Relaxed structures: Fm-3m Co2MnGe(111) on P63/mmc CaIn2P2(0001)

1 cell of Co2MnGe(111) on 1 of CaIn2P2(0001), with [1-10] along [11-20]; the film is strained by +0.7% and +0.7% in the plane and −0.7% along its normal. The learned potential PET-MAD placed the film on the substrate, for up to three pairs of terminations. DFT then relaxed up to 6 Å on each side of the interface, with the rest of the substrate held and the rest of the film rigid, and the same atoms of each slab alone.

The interface (3 Ca, 8 Co, 4 Ge, 6 In, 4 Mn and 6 P atoms), relaxed in r2SCAN+rVV10:
31
Lattice="4.0356 0 0 -2.0178 3.4949 0 0 0 50.4" pbc="T T F"
In 2.017 1.164 6.825
P 0.001 2.332 8.082
Ca 0.002 0.003 9.81
P 2.018 1.165 11.627
In 0 2.33 12.804
In 0 2.33 15.584
P 2.018 1.165 16.76
Ca 0 0 18.549
P 0 2.33 20.338
In 2.018 1.165 21.515
In 2.018 1.165 24.294
P 0 2.33 25.471
Ca 4.034 0 27.249
P 2.016 1.165 29.042
In -0.002 2.331 30.292
Co 2.017 1.165 31.361
Mn -2.017 3.494 32.224
Co 0.002 2.329 33.01
Ge 2.019 1.164 33.821
Co 0 0 34.66
Mn -0.001 2.33 35.459
Co 2.016 1.165 36.268
Ge 4.035 0 37.096
Co -0.001 2.33 37.908
Mn 2.017 1.165 38.72
Co 4.035 0 39.532
Ge -0.001 2.33 40.345
Co 2.017 1.165 41.157
Mn 4.035 0 41.969
Co -0.001 2.33 42.781
Ge 2.017 1.165 43.594

The strained slab of Fm-3m Co2MnGe(111) alone (8 Co, 4 Ge and 4 Mn atoms), relaxed in r2SCAN+rVV10:
16
Lattice="4.0356 0 0 -2.0178 3.4949 0 0 0 25.6" pbc="T T F"
Co 2.015 1.166 6.756
Mn 4.033 0.001 7.548
Co -0.002 2.33 8.258
Ge 2.016 1.165 9.131
Co 4.034 0.001 9.975
Mn -0.003 2.331 10.739
Co 2.014 1.167 11.572
Ge 4.033 0.001 12.394
Co -0.003 2.331 13.206
Mn 2.015 1.166 14.018
Co 4.033 0.001 14.831
Ge -0.003 2.331 15.643
Co 2.015 1.166 16.455
Mn 4.033 0.001 17.267
Co -0.003 2.331 18.08
Ge 2.015 1.166 18.892
